Relaxed structures from a DFT study of a regular C-C bond near the interface of SiO2 on the polar faces of 4H-SiC (model 4)

They can include metastable forms and reference structures, such as a clean host or a free molecule. Learned potentials proposed many of the starting structures, and made any amorphous part.

A reaction's end (C92H10O62Si118), relaxed in r2SCAN:
282
Lattice="11.0972 0 0 -0.4268 11.089 0 -0.2095 -0.4619 25.8273" pbc="T T T"
C 8.885 4.116 0.645
C 10.213 9.211 0.552
C 1.646 0.389 0.708
C 9.738 1.119 0.716
C 6.713 1.914 0.686
C 0.763 3.325 0.708
C 7.176 9.961 0.683
C 4.181 10.661 0.739
C 3.769 2.57 0.826
C 5.921 4.712 0.809
C 2.946 5.529 0.775
C -0.044 6.275 0.758
C 8.045 7.028 0.789
C 5.071 7.732 0.823
C 2.183 8.556 0.761
Si 6.315 0.148 1.255
Si 0.351 1.604 1.341
Si 8.451 2.367 1.297
Si 10.594 4.565 1.339
Si 1.68 6.783 1.301
Si 9.769 7.516 1.306
Si 0.804 9.743 1.307
Si 8.92 10.455 1.256
Si 3.349 0.837 1.373
Si 2.479 3.813 1.353
Si 7.628 5.3 1.371
Si 4.644 6.002 1.36
Si 6.77 8.235 1.38
Si 5.445 3.052 1.514
Si 3.842 8.967 1.511
C 6.349 0.125 3.194
C 0.363 1.595 3.231
C 8.471 2.345 3.21
C 10.603 4.554 3.234
C 1.662 6.786 3.217
C 9.765 7.52 3.215
C 0.795 9.721 3.212
C 8.912 10.458 3.181
C 3.355 0.842 3.263
C 5.477 3.056 3.347
C 2.49 3.809 3.253
C 7.625 5.29 3.261
C 4.656 6.014 3.262
C 6.776 8.253 3.264
C 3.81 8.982 3.345
Si 9.75 1.1 3.838
Si -0.053 6.287 3.845
Si 10.184 9.235 3.846
Si 7.202 9.982 3.845
Si 1.642 0.358 3.863
Si 6.78 1.829 3.883
Si 3.759 2.57 3.908
Si 0.783 3.321 3.866
Si 8.904 4.058 3.871
Si 5.925 4.795 3.909
Si 2.932 5.538 3.862
Si 8.062 7.021 3.87
Si 5.086 7.739 3.912
Si 2.075 8.494 3.88
Si 4.229 10.723 3.892
C 9.75 1.099 5.739
C 2.929 5.539 5.75
C -0.059 6.28 5.739
C 10.182 9.239 5.74
C 7.199 9.981 5.745
C 1.644 0.361 5.752
C 6.779 1.833 5.772
C 3.774 2.573 5.781
C 0.785 3.317 5.752
C 8.904 4.052 5.76
C 5.925 4.795 5.783
C 8.054 7.016 5.759
C 5.074 7.75 5.785
C 2.07 8.498 5.762
C 4.222 10.72 5.774
Si 8.054 0.606 6.401
Si 5.069 1.347 6.411
Si 2.064 2.09 6.392
Si 10.18 2.82 6.394
Si 7.204 3.56 6.408
Si 4.209 4.303 6.389
Si 1.218 5.043 6.373
Si 9.332 5.779 6.383
Si 6.347 6.519 6.407
Si 3.356 7.262 6.39
Si 0.362 8.005 6.383
Si 8.475 8.746 6.381
Si 5.498 9.484 6.404
Si 2.506 10.225 6.389
Si 10.605 10.963 6.38
C -0.064 -0.12 8.275
C 8.05 0.607 8.3
C 5.069 1.343 8.306
C 2.068 2.099 8.279
C 10.18 2.818 8.299
C 7.204 3.56 8.306
C 4.212 4.298 8.27
C 1.218 5.042 8.259
C 9.326 5.777 8.276
C 6.333 6.519 8.292
C 3.355 7.26 8.277
C 0.36 8.005 8.278
C 8.469 8.745 8.277
C 5.495 9.484 8.305
C 2.506 10.226 8.281
Si 1.651 0.377 8.892
Si 9.749 1.093 8.936
Si 6.774 1.838 8.941
Si 3.782 2.578 8.898
Si 0.788 3.33 8.914
Si 8.913 4.057 8.933
Si 5.912 4.788 8.911
Si 2.93 5.524 8.881
Si -0.061 6.267 8.886
Si 8.039 7.012 8.893
Si 5.057 7.758 8.919
Si 2.078 8.495 8.893
Si 10.175 9.248 8.893
Si 7.203 9.976 8.936
Si 4.209 10.707 8.938
C 2.933 5.51 10.748
C 1.655 0.388 10.762
C 9.74 1.09 10.844
C 6.772 1.84 10.838
C 3.785 2.571 10.77
C 0.786 3.338 10.812
C 8.916 4.062 10.839
C 5.904 4.782 10.795
C -0.057 6.266 10.76
C 8.031 7.011 10.762
C 5.052 7.76 10.815
C 2.076 8.49 10.77
C 10.178 9.253 10.772
C 7.203 9.978 10.841
C 4.206 10.702 10.848
Si 9.756 7.509 11.332
Si 3.358 0.876 11.438
Si 0.359 1.604 11.41
Si 5.463 3.056 11.446
Si 2.517 3.784 11.415
Si 7.606 5.285 11.419
Si 4.62 6.023 11.398
Si 1.662 6.745 11.357
Si 6.77 8.25 11.434
Si 0.804 9.749 11.356
Si 6.346 0.117 11.484
Si 8.476 2.343 11.49
Si 10.621 4.579 11.496
Si 3.755 8.971 11.481
Si 8.908 10.444 11.516
C 9.749 7.506 13.15
C 1.696 6.691 13.201
C 0.843 9.793 13.195
C 0.34 1.609 13.266
C 2.629 3.665 13.317
C 7.567 5.274 13.303
C 4.599 6.027 13.27
C 6.776 8.244 13.326
C 6.343 0.121 13.387
C 3.39 1.024 13.363
C 8.454 2.359 13.412
C 5.308 3.011 13.364
C 10.649 4.602 13.506
C 3.732 8.971 13.456
C 8.915 10.414 13.547
C 3.771 2.575 13.787
Si 8.097 7.014 13.826
Si 1.648 0.409 13.867
Si 5.812 4.773 13.9
Si 2.931 5.456 13.881
Si 0.001 6.475 13.942
Si 5.086 7.705 13.934
Si 1.9 8.422 13.931
Si 10.347 9.102 13.944
Si 9.766 1.111 13.999
Si 6.724 1.862 14.015
Si 0.859 3.277 13.965
Si 8.861 4.111 14.028
Si 4.182 10.749 13.974
Si 7.133 9.938 14.07
H 3.755 2.594 14.879
C 0.38 8.013 15.157
O 8.426 6.979 15.439
O 1.419 0.395 15.508
O 5.65 4.896 15.53
O 2.815 5.419 15.516
O 10.015 1.235 15.634
O 6.907 1.935 15.647
O 0.892 2.998 15.608
O 5.365 7.501 15.55
O 4.237 10.646 15.617
O 8.606 4.349 15.655
O 6.762 9.871 15.702
Si 0.436 1.526 16.173
H 0.382 8.072 16.238
Si 8.451 5.746 16.497
Si 5.604 6.204 16.511
Si 5.442 10.214 16.622
H 3.414 1.151 16.852
H 3.156 1.82 17.034
Si 2.893 5.498 17.126
Si 6.723 1.863 17.249
O 7.037 6.02 17.302
O 9.777 5.753 17.41
O 1.439 6.105 17.532
O 4.299 6.272 17.477
O 6.208 0.379 17.575
O 5.569 2.921 17.628
O 0.528 1.459 17.76
O 4.87 9.193 17.767
O 3.196 4.121 17.928
O 8.03 2.002 18.215
Si -0.027 6.222 18.239
O -0.348 7.78 18.577
Si 4.484 3.467 18.688
Si 0.234 0.892 19.237
O 10.492 10.398 19.164
Si 4.579 9.631 19.317
O 3.935 -0.25 19.45
O 3.788 2.315 19.536
O 0.048 5.253 19.556
Si -0.019 8.966 19.627
O 5.384 4.363 19.716
O 10.122 1.799 19.835
Si 8.5 1.975 19.784
O 1.584 9.028 19.766
O 5.959 10.014 20.006
O 1.598 0.969 20.107
Si 3.216 0.985 20.196
O 2.251 6.485 20.231
O 4.028 8.383 20.2
O 7.91 3.384 20.378
Si 2.528 8.037 20.63
O 7.964 0.766 20.739
Si 1.09 5.466 20.759
Si 6.438 3.897 20.871
O 8.253 9.272 20.935
O 10.58 8.492 21.096
Si 7.069 10.349 21.087
O 1.821 4.165 21.398
O 5.805 2.597 21.593
O 8.58 6.748 21.73
O 3.649 1.07 21.768
Si 9.155 8.26 21.8
O 6.552 5.132 21.905
O 0.4 6.182 22.038
O 2.145 8.22 22.211
Si 4.574 2.158 22.521
O 6.556 10.075 22.605
Si 7.501 6.107 22.763
Si 2.449 4.376 22.899
O 3.787 3.507 22.956
Si 1.394 7.028 23.035
O 2.621 5.957 23.302
O 6.644 7.379 23.384
O 9.186 8.567 23.406
Si 6.252 8.948 23.735
O 5.208 1.538 23.887
O 8.255 5.181 23.902
O 4.644 9.03 23.949
O 7.654 2.552 24.045
O 2.972 -0.348 24.142
O 1.007 1.435 24.107
O 10.122 3.244 24.092
O 1.468 3.935 24.079
O -0.02 10.064 24.073
O 0.331 7.47 24.177
Si 10.374 8.683 24.515
Si 8.657 3.729 24.581
Si 1.476 0.005 24.679
Si 0.477 2.846 24.689
Si 6.274 2.275 24.86
Si 3.469 9.623 24.874
O 7.043 9.47 25.055
O 5.743 3.836 25.217
O 2.457 8.325 25.199
H 9.534 0.667 25.443
H 2.774 5.077 25.512
H -0.257 5.796 25.491
H 7.796 6.566 25.526
H 3.625 2.12 25.56
H 4.803 7.276 25.558

A reaction's end (C92H10O62Si118), relaxed in r2SCAN:
282
Lattice="11.0972 0 0 -0.4268 11.089 0 -0.2095 -0.4619 25.8273" pbc="T T T"
C 8.881 4.119 0.642
C 10.209 9.212 0.552
C 1.642 0.391 0.709
C 9.734 1.121 0.717
C 6.708 1.914 0.684
C 0.758 3.327 0.709
C 7.174 9.958 0.689
C 4.178 10.664 0.741
C 3.765 2.573 0.828
C 5.917 4.713 0.807
C 2.943 5.532 0.777
C -0.047 6.277 0.761
C 8.042 7.03 0.787
C 5.068 7.735 0.826
C 2.18 8.559 0.763
Si 6.313 0.149 1.256
Si 0.347 1.606 1.343
Si 8.446 2.37 1.296
Si 10.59 4.567 1.34
Si 1.677 6.787 1.303
Si 9.765 7.519 1.307
Si 0.801 9.745 1.308
Si 8.917 10.457 1.258
Si 3.346 0.84 1.375
Si 2.475 3.815 1.355
Si 7.624 5.302 1.369
Si 4.641 6.004 1.362
Si 6.768 8.235 1.386
Si 5.442 3.054 1.514
Si 3.839 8.97 1.514
C 6.348 0.128 3.197
C 0.361 1.598 3.233
C 8.467 2.348 3.211
C 10.599 4.557 3.235
C 1.66 6.791 3.219
C 9.761 7.525 3.216
C 0.793 9.726 3.213
C 8.909 10.461 3.182
C 3.352 0.846 3.266
C 5.474 3.059 3.349
C 2.487 3.813 3.255
C 7.62 5.294 3.261
C 4.653 6.017 3.264
C 6.774 8.256 3.268
C 3.808 8.987 3.348
Si 9.747 1.103 3.84
Si -0.057 6.292 3.844
Si 10.181 9.24 3.849
Si 7.2 9.986 3.849
Si 1.639 0.363 3.867
Si 6.776 1.832 3.888
Si 3.757 2.574 3.912
Si 0.78 3.324 3.868
Si 8.899 4.062 3.871
Si 5.921 4.798 3.911
Si 2.929 5.542 3.864
Si 8.059 7.024 3.873
Si 5.084 7.743 3.915
Si 2.073 8.5 3.881
Si 4.227 10.728 3.897
C 9.748 1.102 5.741
C -0.063 6.287 5.737
C 10.181 9.246 5.743
C 7.198 9.985 5.749
C 1.643 0.369 5.757
C 6.775 1.837 5.779
C 3.772 2.579 5.787
C 0.782 3.321 5.754
C 8.898 4.057 5.758
C 5.92 4.799 5.787
C 2.927 5.545 5.752
C 8.051 7.02 5.762
C 5.073 7.755 5.787
C 2.068 8.507 5.762
C 4.222 10.727 5.781
Si 8.052 0.61 6.407
Si 5.065 1.356 6.425
Si 2.064 2.098 6.401
Si 10.173 2.825 6.39
Si 7.199 3.563 6.412
Si 4.205 4.308 6.397
Si 1.213 5.051 6.37
Si 9.329 5.784 6.382
Si 6.344 6.521 6.412
Si 3.355 7.272 6.387
Si 0.36 8.012 6.382
Si 8.475 8.75 6.385
Si 5.498 9.489 6.409
Si 2.506 10.234 6.394
Si 10.607 10.97 6.386
C -0.055 -0.11 8.284
C 8.051 0.61 8.308
C 5.064 1.355 8.327
C 2.067 2.112 8.291
C 10.168 2.823 8.289
C 7.197 3.562 8.311
C 4.205 4.306 8.282
C 1.212 5.053 8.253
C 9.322 5.782 8.274
C 6.331 6.517 8.299
C 3.354 7.277 8.27
C 0.36 8.015 8.276
C 8.474 8.748 8.281
C 5.498 9.489 8.31
C 2.51 10.24 8.286
Si 1.661 0.39 8.91
Si 9.753 1.099 8.939
Si 3.776 2.592 8.934
Si 0.77 3.34 8.9
Si 8.904 4.062 8.931
Si 5.906 4.785 8.926
Si 2.923 5.546 8.868
Si -0.066 6.277 8.881
Si 8.038 7.014 8.895
Si 5.057 7.761 8.92
Si 2.077 8.512 8.89
Si 10.181 9.257 8.899
Si 7.209 9.977 8.939
Si 6.775 1.841 8.956
Si 4.214 10.713 8.951
C 2.918 5.551 10.723
C 1.68 0.41 10.79
C 9.755 1.095 10.846
C 3.763 2.604 10.835
C 0.749 3.354 10.78
C 8.9 4.068 10.835
C 5.893 4.768 10.819
C -0.067 6.283 10.754
C 8.031 7.008 10.764
C 5.055 7.755 10.813
C 2.076 8.518 10.765
C 10.192 9.265 10.779
C 7.218 9.972 10.841
C 6.778 1.836 10.856
C 4.221 10.706 10.859
Si 1.647 6.784 11.341
Si 9.751 7.524 11.333
Si 0.376 1.623 11.418
Si 2.447 3.856 11.379
Si 7.591 5.285 11.428
Si 4.609 6.016 11.399
Si 6.774 8.245 11.432
Si 0.816 9.777 11.378
Si 6.369 0.103 11.495
Si 3.393 0.886 11.488
Si 8.495 2.344 11.491
Si 5.465 3.037 11.5
Si 10.592 4.601 11.485
Si 3.761 8.964 11.477
Si 8.921 10.449 11.516
C 2.309 3.971 13.219
C 1.647 6.799 13.179
C 9.733 7.539 13.15
C 0.857 9.852 13.226
C 0.396 1.642 13.279
C 7.531 5.268 13.312
C 4.578 5.985 13.272
C 6.78 8.224 13.323
C 6.395 0.078 13.399
C 3.515 0.893 13.426
C 8.546 2.35 13.408
C 5.463 2.918 13.44
C 3.751 8.897 13.438
H 3.054 3.271 13.532
C 10.558 4.661 13.496
C 8.943 10.419 13.545
Si 8.093 7.005 13.827
Si 1.725 0.458 13.908
Si 5.794 4.73 13.933
Si 2.853 5.589 13.86
Si -0.026 6.517 13.937
Si 5.097 7.657 13.925
Si 1.889 8.47 13.942
Si 10.354 9.129 13.944
Si 9.836 1.104 14.003
Si 6.877 1.808 14.018
Si 0.736 3.37 13.957
Si 8.829 4.126 14.028
Si 4.249 10.605 13.977
Si 7.177 9.905 14.073
C 4.317 2.065 14.2
H 3.656 2.699 14.786
H 4.813 1.572 15.043
C 0.371 8.04 15.168
O 8.432 6.966 15.439
O 2.793 5.497 15.494
O 5.371 7.484 15.547
O 1.557 0.532 15.553
O 10.091 1.199 15.639
O 0.837 3.091 15.601
O 5.616 4.878 15.559
O 4.29 10.478 15.62
O 7.065 1.859 15.652
O 8.578 4.339 15.66
O 6.838 9.808 15.71
Si 0.484 1.596 16.186
H 0.348 8.099 16.249
Si 8.442 5.737 16.501
Si 5.59 6.198 16.526
Si 5.509 10.114 16.63
Si 2.889 5.492 17.104
Si 6.777 1.788 17.238
O 7.029 6.017 17.306
O 9.768 5.737 17.413
O 5.563 2.807 17.543
O 4.282 6.277 17.487
O 6.26 0.306 17.553
O 1.434 6.066 17.55
O 0.574 1.519 17.776
O 3.234 4.074 17.816
O 4.952 9.12 17.808
O 8.043 1.965 18.243
Si -0.035 6.208 18.241
Si 4.498 3.402 18.599
O -0.344 7.773 18.56
O 10.514 10.399 19.119
Si 0.257 0.893 19.228
Si 4.596 9.605 19.328
O 3.933 -0.285 19.407
O 3.77 2.273 19.451
O 5.415 4.295 19.622
O 0.025 5.255 19.57
Si -0.013 8.964 19.605
O 10.144 1.787 19.843
Si 8.524 1.963 19.806
O 1.588 9.011 19.759
O 1.61 0.936 20.116
O 5.935 10.055 20.055
Si 3.229 0.955 20.162
O 2.244 6.473 20.24
O 4.033 8.367 20.219
O 7.935 3.38 20.378
Si 2.526 8.025 20.634
O 7.993 0.766 20.775
Si 6.446 3.889 20.824
Si 1.073 5.465 20.767
O 8.235 9.259 20.932
O 10.571 8.5 21.073
Si 7.074 10.355 21.114
O 1.795 4.158 21.401
O 5.811 2.602 21.564
O 3.683 1.06 21.728
O 8.582 6.742 21.716
O 6.539 5.145 21.839
Si 9.154 8.255 21.789
O 0.388 6.187 22.044
O 2.139 8.217 22.213
Si 4.585 2.156 22.495
O 6.574 10.082 22.633
Si 7.485 6.101 22.73
O 3.787 3.501 22.922
Si 2.446 4.366 22.893
Si 1.39 7.025 23.039
O 2.615 5.948 23.297
O 6.633 7.374 23.359
O 9.192 8.558 23.396
Si 6.251 8.939 23.74
O 5.211 1.544 23.868
O 8.223 5.168 23.876
O 7.655 2.545 24.047
O 4.643 9.034 23.95
O 2.969 -0.342 24.142
O 0.985 1.43 24.107
O 10.123 3.265 24.09
O 1.485 3.918 24.087
O -0.018 10.057 24.072
O 0.333 7.466 24.186
Si 10.372 8.679 24.513
Si 8.65 3.732 24.574
Si 1.471 0.004 24.679
Si 0.472 2.847 24.691
Si 6.269 2.275 24.856
Si 3.467 9.627 24.875
O 7.047 9.438 25.064
O 5.736 3.834 25.215
O 2.455 8.329 25.2
H 9.531 0.668 25.445
H 2.77 5.079 25.514
H -0.261 5.798 25.493
H 7.79 6.57 25.524
H 3.621 2.122 25.561
H 4.801 7.279 25.561

A reaction's end (C92H10O62Si118), relaxed in HSE06:
282
Lattice="11.0972 0 0 -0.4268 11.089 0 -0.2095 -0.4619 25.8273" pbc="T T T"
C 10.214 9.21 0.565
C 1.644 0.39 0.73
C 9.737 1.121 0.733
C 6.709 1.916 0.701
C 0.761 3.328 0.726
C 8.883 4.12 0.662
C 7.175 9.96 0.68
C 3.769 2.571 0.847
C 5.921 4.712 0.821
C 2.945 5.531 0.795
C -0.042 6.279 0.777
C 8.046 7.028 0.808
C 5.069 7.734 0.843
C 2.185 8.561 0.775
C 4.18 10.662 0.762
Si 6.317 0.148 1.268
Si 8.449 2.371 1.31
Si 1.681 6.788 1.322
Si 9.769 7.518 1.324
Si 0.804 9.742 1.325
Si 8.918 10.455 1.265
Si 3.348 0.838 1.393
Si 0.349 1.606 1.359
Si 2.478 3.814 1.371
Si 10.593 4.568 1.355
Si 7.625 5.302 1.391
Si 4.645 6.002 1.377
Si 6.77 8.238 1.395
Si 5.444 3.054 1.533
Si 3.841 8.968 1.533
C 6.351 0.126 3.203
C 0.363 1.596 3.245
C 8.47 2.347 3.221
C 10.602 4.556 3.247
C 1.663 6.788 3.232
C 9.764 7.522 3.229
C 0.794 9.722 3.225
C 8.911 10.458 3.188
C 3.354 0.843 3.279
C 2.49 3.81 3.267
C 7.624 5.291 3.276
C 4.656 6.014 3.276
C 6.776 8.255 3.276
C 5.477 3.057 3.364
C 3.809 8.983 3.363
Si 9.749 1.101 3.846
Si 1.641 0.359 3.874
Si 6.78 1.83 3.893
Si 3.758 2.57 3.919
Si 0.782 3.322 3.877
Si 8.903 4.059 3.881
Si 5.925 4.795 3.921
Si 2.932 5.539 3.873
Si -0.053 6.289 3.855
Si 8.062 7.022 3.881
Si 5.086 7.739 3.923
Si 2.075 8.496 3.893
Si 10.183 9.237 3.856
Si 7.203 9.983 3.854
Si 4.23 10.724 3.902
C 9.75 1.1 5.744
C -0.059 6.28 5.746
C 10.181 9.24 5.747
C 1.644 0.361 5.76
C 6.779 1.833 5.779
C 3.774 2.574 5.79
C 0.784 3.317 5.759
C 8.904 4.052 5.767
C 5.925 4.796 5.792
C 2.929 5.539 5.757
C 8.054 7.016 5.766
C 5.074 7.75 5.793
C 2.07 8.499 5.771
C 7.199 9.982 5.751
C 4.223 10.721 5.781
Si 8.054 0.606 6.406
Si 5.07 1.348 6.416
Si 2.064 2.091 6.397
Si 10.18 2.82 6.398
Si 7.204 3.559 6.413
Si 4.209 4.304 6.394
Si 1.218 5.044 6.377
Si 9.333 5.779 6.387
Si 6.347 6.52 6.412
Si 3.357 7.262 6.394
Si 0.361 8.005 6.387
Si 8.475 8.747 6.385
Si 5.499 9.484 6.409
Si 2.507 10.226 6.394
Si 10.605 10.964 6.384
C -0.063 -0.119 8.275
C 8.05 0.607 8.302
C 5.071 1.343 8.307
C 2.068 2.1 8.279
C 10.18 2.817 8.3
C 7.205 3.559 8.307
C 4.213 4.297 8.271
C 1.219 5.042 8.259
C 9.326 5.777 8.276
C 6.333 6.518 8.293
C 3.356 7.26 8.278
C 0.36 8.006 8.278
C 8.469 8.745 8.277
C 5.496 9.484 8.306
C 2.508 10.226 8.282
Si 1.651 0.377 8.888
Si 9.749 1.093 8.936
Si 6.775 1.838 8.94
Si 3.783 2.577 8.895
Si 0.788 3.331 8.913
Si 8.914 4.056 8.932
Si 5.913 4.788 8.909
Si 2.931 5.523 8.877
Si -0.06 6.267 8.882
Si 8.039 7.012 8.888
Si 5.057 7.758 8.918
Si 2.078 8.495 8.889
Si 10.175 9.249 8.889
Si 7.204 9.976 8.935
Si 4.21 10.707 8.938
C 2.934 5.508 10.742
C 1.656 0.389 10.755
C 9.74 1.088 10.84
C 6.774 1.84 10.835
C 3.786 2.57 10.764
C 0.787 3.338 10.807
C 8.918 4.061 10.835
C 5.905 4.781 10.791
C -0.056 6.265 10.752
C 8.031 7.01 10.755
C 5.052 7.76 10.81
C 2.078 8.49 10.763
C 10.178 9.254 10.764
C 7.204 9.978 10.836
C 4.207 10.701 10.844
Si 1.663 6.744 11.345
Si 9.757 7.509 11.317
Si 0.805 9.749 11.343
Si 3.359 0.875 11.43
Si 0.36 1.603 11.4
Si 5.464 3.055 11.44
Si 2.519 3.782 11.408
Si 7.608 5.285 11.409
Si 4.62 6.022 11.389
Si 6.771 8.249 11.424
Si 6.347 0.117 11.477
Si 8.477 2.343 11.484
Si 10.623 4.58 11.491
Si 3.755 8.97 11.476
Si 8.909 10.442 11.512
C 9.75 7.506 13.131
C 1.7 6.687 13.185
C 0.845 9.795 13.179
C 0.341 1.608 13.253
C 2.636 3.656 13.307
C 7.568 5.272 13.29
C 4.599 6.025 13.258
C 6.777 8.242 13.313
C 6.345 0.12 13.377
C 3.394 1.031 13.351
C 8.456 2.359 13.403
C 5.301 3.006 13.355
C 3.729 8.969 13.445
C 10.653 4.605 13.492
C 8.918 10.409 13.534
Si 1.651 0.411 13.85
C 3.772 2.572 13.768
Si 8.1 7.012 13.808
Si 0.861 3.274 13.95
Si 5.813 4.771 13.882
Si 2.933 5.451 13.867
Si 0.002 6.477 13.919
Si 5.086 7.704 13.917
Si 1.898 8.42 13.908
Si 10.351 9.1 13.921
Si 9.768 1.107 13.982
Si 6.724 1.862 14.004
Si 8.866 4.113 14.012
Si 4.183 10.748 13.96
Si 7.133 9.936 14.057
H 3.755 2.589 14.858
C 0.382 8.012 15.128
O 8.441 6.98 15.417
O 1.42 0.393 15.487
O 5.654 4.899 15.51
O 2.814 5.415 15.5
O 5.368 7.502 15.53
O 10.018 1.224 15.614
O 6.911 1.933 15.634
O 0.885 2.99 15.589
O 8.617 4.358 15.636
O 4.24 10.642 15.601
O 6.758 9.864 15.685
Si 0.435 1.519 16.152
H 0.386 8.073 16.209
Si 8.46 5.752 16.477
Si 5.61 6.206 16.486
Si 5.442 10.21 16.607
H 3.398 1.167 16.806
H 3.157 1.843 16.993
Si 2.902 5.494 17.108
Si 6.727 1.854 17.235
O 7.044 6.027 17.273
O 9.782 5.758 17.394
O 4.304 6.273 17.449
O 1.446 6.093 17.523
O 6.217 0.371 17.555
O 5.571 2.906 17.614
O 0.525 1.446 17.739
O 4.862 9.202 17.76
O 3.216 4.123 17.913
O 8.023 1.993 18.212
Si -0.019 6.218 18.224
O -0.335 7.776 18.559
Si 4.495 3.46 18.673
O 10.504 10.389 19.145
Si 0.238 0.882 19.217
Si 4.577 9.628 19.312
O 3.941 -0.25 19.47
O 3.789 2.313 19.517
O 0.048 5.258 19.545
Si -0.017 8.958 19.614
O 5.401 4.35 19.699
O 10.116 1.774 19.818
Si 8.496 1.959 19.777
O 1.581 9.017 19.763
O 5.958 9.992 20.008
O 1.6 0.97 20.088
Si 3.217 0.993 20.193
O 2.248 6.477 20.234
O 4.021 8.375 20.184
O 7.915 3.369 20.374
Si 2.526 8.028 20.624
O 7.95 0.757 20.733
Si 1.079 5.468 20.755
Si 6.449 3.898 20.862
O 8.249 9.278 20.951
O 10.568 8.49 21.076
Si 7.059 10.343 21.093
O 1.793 4.166 21.405
O 5.808 2.612 21.596
O 8.58 6.758 21.745
O 3.644 1.1 21.765
Si 9.156 8.267 21.806
O 6.567 5.139 21.884
O 0.387 6.19 22.027
O 2.145 8.211 22.203
Si 4.573 2.182 22.519
O 6.539 10.066 22.609
Si 7.497 6.111 22.765
O 3.786 3.533 22.935
Si 2.434 4.375 22.898
Si 1.382 7.027 23.023
O 2.594 5.952 23.304
O 6.637 7.379 23.387
O 9.2 8.575 23.409
Si 6.242 8.944 23.745
O 5.201 1.573 23.892
O 8.237 5.181 23.91
O 4.638 9.031 23.975
O 0.981 1.426 24.134
O 7.654 2.556 24.072
O 10.121 3.264 24.114
O 1.48 3.909 24.089
O -0.012 10.06 24.095
O 2.97 -0.345 24.17
O 0.335 7.47 24.176
Si 10.381 8.681 24.524
Si 8.652 3.738 24.598
Si 1.474 0.004 24.704
Si 0.471 2.845 24.707
Si 6.269 2.287 24.878
Si 3.464 9.623 24.901
O 7.031 9.455 25.067
O 5.745 3.841 25.248
O 2.451 8.332 25.232
H 9.536 0.673 25.461
H 2.767 5.077 25.532
H -0.252 5.805 25.511
H 7.797 6.559 25.545
H 3.629 2.119 25.582
H 4.798 7.282 25.579
